Relaxed crystal structures

Tb2Mg (I4/mmm), relaxed in r2SCAN:
{"group": "I4/mmm", "cell": {"a": 3.675, "c": 13.023}, "sites": [["Tb", "4e", 0, 0, 0.3409], ["Mg", "2a", 0, 0, 0]]}
